Relaxed point defects in SiZn3Pd4 (Im-3m)

Each is one defect in a periodic cell, named by the atoms that it adds and removes. Nearby atoms may have rearranged, and its site needn't be the most stable one. Unless it was free, the lattice is the bulk crystal's, which may come from another functional.

One interstitial H atom (HPd4SiZn3), relaxed in r2SCAN with the lattice free:
9
Lattice="2.2593 2.9233 -3.8223 2.627 2.2561 3.5422 2.9108 -2.9507 -3.2166" pbc="T T T"
Zn 2.718 0.335 -3.756
Zn 4.808 2.151 -3.291
H 2.355 0.432 -1.931
Pd 6.725 1.126 -1.842
Pd 3.436 3.697 -1.738
Pd 3.947 0.694 -1.202
Si 5.563 -0.45 0.206
Zn 2.278 2.258 0.155
Pd 4.037 1.12 1.73
